Relaxed structures: Fm-3m Al(110) on Pnma ZrGe(001)

5 cells of Al(110) on 2 of ZrGe(001), with [001] along [010]; the film is strained by +0.7% and −1.9% in the plane and +1.0% along its normal. The learned potential PET-MAD placed the film on the substrate, for up to three pairs of terminations. DFT then relaxed up to 6 Å on each side of the interface, with the rest of the substrate held and the rest of the film rigid, and the same atoms of each slab alone.

The interface (Al45Ge20Zr20), relaxed in r2SCAN+rVV10:
85
Lattice="3.9027 0 0 0 14.1611 0 0 0 38.4" pbc="T T F"
Ge 2.931 0.283 6.664
Zr 0.978 2.118 6.738
Ge 2.931 7.364 6.664
Zr 0.978 9.199 6.738
Ge 2.933 3.96 7.265
Ge 2.933 11.041 7.265
Zr 0.979 5.829 7.839
Zr 0.979 12.909 7.839
Zr 2.929 1.296 9.279
Ge 0.976 3.258 9.324
Zr 2.929 8.376 9.279
Ge 0.976 10.338 9.324
Ge 0.979 6.761 10.427
Ge 0.979 13.841 10.427
Zr 2.93 4.811 10.527
Zr 2.93 11.891 10.527
Zr 0.976 2.29 11.943
Zr 0.976 9.371 11.943
Ge 2.927 0.342 12.058
Ge 2.927 7.423 12.058
Ge 2.927 3.882 13.115
Ge 2.927 10.963 13.115
Zr 0.976 5.831 13.23
Zr 0.976 12.911 13.23
Zr 2.927 1.275 14.631
Zr 2.927 8.337 14.675
Ge 0.976 3.241 14.756
Ge 0.976 10.269 14.811
Ge 0.976 13.825 15.787
Zr 2.927 4.872 15.898
Ge 0.976 6.797 15.907
Zr 2.927 11.893 15.912
Zr 0.976 2.261 17.271
Ge 2.928 0.382 17.407
Zr 0.976 9.449 17.453
Ge 2.928 7.468 17.727
Ge 2.928 3.721 18.362
Ge 2.928 11.118 18.509
Zr 0.976 5.654 18.707
Zr 0.976 13.15 18.688
Al 2.926 1.315 19.939
Al 2.928 7.033 20.496
Al 2.929 9.705 20.572
Al 2.928 4.204 20.713
Al 2.928 12.554 20.698
Al 0.976 14.153 21.658
Al 0.977 2.67 21.884
Al 0.977 5.605 21.874
Al 0.977 8.387 21.889
Al 0.977 11.155 21.953
Al 2.928 1.256 23.247
Al 2.928 6.949 23.346
Al 2.928 4.079 23.373
Al 2.928 9.759 23.419
Al 2.928 12.668 23.362
Al 0.977 14.042 24.737
Al 0.977 2.668 24.759
Al 0.977 5.514 24.751
Al 0.977 8.349 24.799
Al 0.977 11.201 24.763
Al 2.928 1.265 26.183
Al 2.928 4.098 26.183
Al 2.928 6.93 26.183
Al 2.928 9.762 26.183
Al 2.928 12.594 26.183
Al 0.976 2.678 27.627
Al 0.976 5.511 27.627
Al 0.976 8.343 27.627
Al 0.976 11.175 27.627
Al 0.976 14.007 27.627
Al 2.929 1.259 29.015
Al 2.929 4.091 29.015
Al 2.929 6.924 29.015
Al 2.929 9.756 29.015
Al 2.929 12.588 29.015
Al 0.978 2.669 30.486
Al 0.978 5.501 30.486
Al 0.978 8.334 30.486
Al 0.978 11.166 30.486
Al 0.978 13.998 30.486
Al 2.93 1.251 31.827
Al 2.93 4.084 31.827
Al 2.93 6.916 31.827
Al 2.93 9.748 31.827
Al 2.93 12.58 31.827

The strained slab of Fm-3m Al(110) alone (Al45), relaxed in r2SCAN+rVV10:
45
Lattice="3.9027 0 0 0 14.1611 0 0 0 25.6" pbc="T T F"
Al 2.931 1.281 7.163
Al 2.93 4.113 7.163
Al 2.931 6.947 7.163
Al 2.931 9.779 7.163
Al 2.932 12.61 7.164
Al 0.979 2.699 8.504
Al 0.979 5.532 8.505
Al 0.979 8.365 8.505
Al 0.98 11.196 8.506
Al 0.979 14.027 8.503
Al 2.932 1.288 9.969
Al 2.931 4.12 9.97
Al 2.931 6.953 9.97
Al 2.931 9.785 9.97
Al 2.932 12.617 9.97
Al 0.979 2.707 11.362
Al 0.979 5.54 11.362
Al 0.979 8.372 11.362
Al 0.98 11.203 11.362
Al 0.98 14.036 11.362
Al 2.932 1.295 12.793
Al 2.932 4.127 12.793
Al 2.932 6.96 12.793
Al 2.932 9.792 12.793
Al 2.932 12.624 12.793
Al 0.979 2.708 14.237
Al 0.979 5.541 14.237
Al 0.979 8.373 14.237
Al 0.979 11.205 14.237
Al 0.979 14.037 14.237
Al 2.933 1.289 15.625
Al 2.933 4.121 15.625
Al 2.933 6.954 15.625
Al 2.933 9.786 15.625
Al 2.933 12.618 15.625
Al 0.981 2.699 17.096
Al 0.981 5.531 17.096
Al 0.981 8.364 17.096
Al 0.981 11.196 17.096
Al 0.981 14.028 17.096
Al 2.933 1.281 18.438
Al 2.933 4.114 18.438
Al 2.933 6.946 18.438
Al 2.933 9.778 18.438
Al 2.933 12.61 18.438
